Relaxed structures: C2/m Sc2Si2O7(010) on C2/m In2Si2O7(010)

1 cell of Sc2Si2O7(010) on 1 of In2Si2O7(010), with [001] along [001]; the film is strained by +2.0% and +0.5% in the plane and −1.1% along its normal. The learned potential PET-MAD placed the film on the substrate, for up to three pairs of terminations. DFT then relaxed up to 6 Å on each side of the interface, with the rest of the substrate held and the rest of the film rigid, and the same atoms of each slab alone.

The interface (10 In, 70 O, 10 Sc and 20 Si atoms), relaxed in r2SCAN+rVV10:
110
Lattice="4.7041 0 0 -1.4686 6.4791 0 0 0 56" pbc="T T F"
O 0.711 1.803 7.417
O 2.521 4.679 7.414
In 3.967 3.241 7.526
O 2.352 0.001 8.518
Si 1.556 1.402 8.766
Si 1.678 5.078 8.765
O 2.788 2.439 9.041
O 0.444 4.042 9.041
O 0.632 1.422 10.12
O 2.6 5.057 10.121
In 3.968 3.241 10.616
In 4.703 0.001 11.532
O 3.3 1.713 11.886
O -0.067 4.766 11.887
O 1.169 0.712 13.215
Si 2.363 1.811 13.215
O 1.618 3.24 13.215
Si 0.873 4.668 13.215
O 2.067 5.768 13.215
O 3.285 1.716 14.561
O -0.05 4.764 14.561
In 0 0 14.875
In -0.734 3.24 15.865
O 0.685 1.524 16.179
O 2.551 4.955 16.179
O 2.352 0 17.525
Si 1.607 1.428 17.525
O 2.801 2.528 17.525
O 0.434 3.951 17.525
Si 1.629 5.051 17.525
O 0.685 1.524 18.871
O 2.551 4.955 18.871
In -0.734 3.24 19.185
In 0 0 20.175
O 3.285 1.716 20.489
O -0.05 4.764 20.489
O 1.169 0.712 21.835
Si 2.363 1.811 21.835
O 1.618 3.24 21.835
Si 0.873 4.668 21.835
O 2.067 5.768 21.835
O 3.284 1.712 23.18
O -0.048 4.766 23.18
In 0 -0.001 23.492
In -0.734 3.239 24.474
O 0.68 1.532 24.791
O 2.557 4.945 24.79
Si 1.604 1.426 26.133
O 2.8 2.526 26.138
O 0.436 3.951 26.138
Si 1.632 5.051 26.133
O 0.884 6.478 26.1
O 0.68 1.486 27.479
O 2.556 4.99 27.479
In -0.734 3.238 27.779
Sc -1.468 6.477 28.757
O 3.302 1.671 29.049
O -0.066 4.804 29.049
O 1.149 0.7 30.379
Si 2.356 1.795 30.375
O 1.618 3.237 30.351
Si 0.88 4.68 30.375
O 2.087 5.774 30.378
O 3.3 1.708 31.704
O -0.065 4.767 31.704
Sc -1.468 6.477 31.978
Sc -0.734 3.237 32.954
O 0.662 1.532 33.232
O 2.574 4.942 33.232
Si 1.609 1.438 34.559
O 2.815 2.536 34.558
O 0.421 3.938 34.558
Si 1.627 5.036 34.559
O 0.884 6.477 34.559
O 0.664 1.531 35.889
O 2.572 4.944 35.889
Sc -0.734 3.237 36.169
Sc -1.468 6.477 37.149
O 3.306 1.704 37.429
O -0.07 4.77 37.429
O 1.155 0.698 38.759
Si 2.361 1.797 38.76
O 1.618 3.237 38.76
Si 0.875 4.677 38.759
O 2.081 5.776 38.759
O 3.306 1.704 40.09
O -0.07 4.77 40.09
Sc -1.468 6.477 40.369
Sc -0.734 3.237 41.35
O 0.664 1.53 41.63
O 2.572 4.944 41.63
Si 1.609 1.438 42.96
O 2.815 2.536 42.96
O 0.421 3.938 42.96
Si 1.627 5.036 42.96
O 0.884 6.477 42.96
O 0.649 1.531 44.275
O 2.586 4.946 44.276
Sc 3.97 3.238 44.595
Sc 3.235 6.478 45.492
O 3.309 1.77 45.902
O -0.075 4.704 45.903
O 1.113 0.784 47.068
O 2.122 5.692 47.069
Si 2.396 1.818 47.271
Si 0.842 4.655 47.269
O 1.619 3.236 47.407
Sc 3.235 6.477 48.503
O 3.254 1.421 48.581
O -0.021 5.053 48.574

The strained slab of C2/m Sc2Si2O7(010) alone (35 O, 10 Sc and 10 Si atoms), relaxed in r2SCAN+rVV10:
55
Lattice="4.7041 0 0 -1.4686 6.4791 0 0 0 33.6" pbc="T T F"
O 3.256 1.417 6.982
O -0.018 5.053 6.982
Sc -1.467 6.475 7.055
O 1.619 3.235 8.146
Si 2.395 1.816 8.29
Si 0.843 4.654 8.29
O 1.111 0.783 8.491
O 2.127 5.687 8.491
O 3.307 1.765 9.659
O -0.069 4.706 9.659
Sc -1.467 6.474 10.071
Sc -0.733 3.235 10.964
O 0.65 1.53 11.283
O 2.588 4.94 11.283
Si 1.61 1.436 12.599
O 2.816 2.534 12.598
O 0.422 3.936 12.598
Si 1.628 5.034 12.599
O 0.885 6.474 12.599
O 0.665 1.528 13.929
O 2.573 4.941 13.929
Sc -0.733 3.235 14.209
Sc -1.467 6.474 15.189
O 3.307 1.702 15.469
O -0.069 4.768 15.469
O 1.156 0.696 16.799
Si 2.362 1.794 16.799
O 1.619 3.235 16.799
Si 0.876 4.675 16.799
O 2.082 5.774 16.799
O 3.307 1.702 18.13
O -0.069 4.768 18.13
Sc -1.467 6.474 18.409
Sc -0.733 3.235 19.39
O 0.665 1.528 19.67
O 2.573 4.942 19.67
Si 1.61 1.436 21
O 2.816 2.534 21
O 0.422 3.936 21
Si 1.628 5.034 21
O 0.885 6.474 21
O 0.65 1.529 22.315
O 2.587 4.943 22.316
Sc -0.733 3.236 22.635
Sc -1.468 6.476 23.532
O 3.31 1.768 23.942
O -0.073 4.702 23.943
O 1.114 0.781 25.108
O 2.123 5.689 25.109
Si 2.397 1.816 25.311
Si 0.843 4.652 25.309
O 1.62 3.234 25.447
Sc -1.468 6.474 26.543
O 3.255 1.419 26.62
O -0.02 5.051 26.614
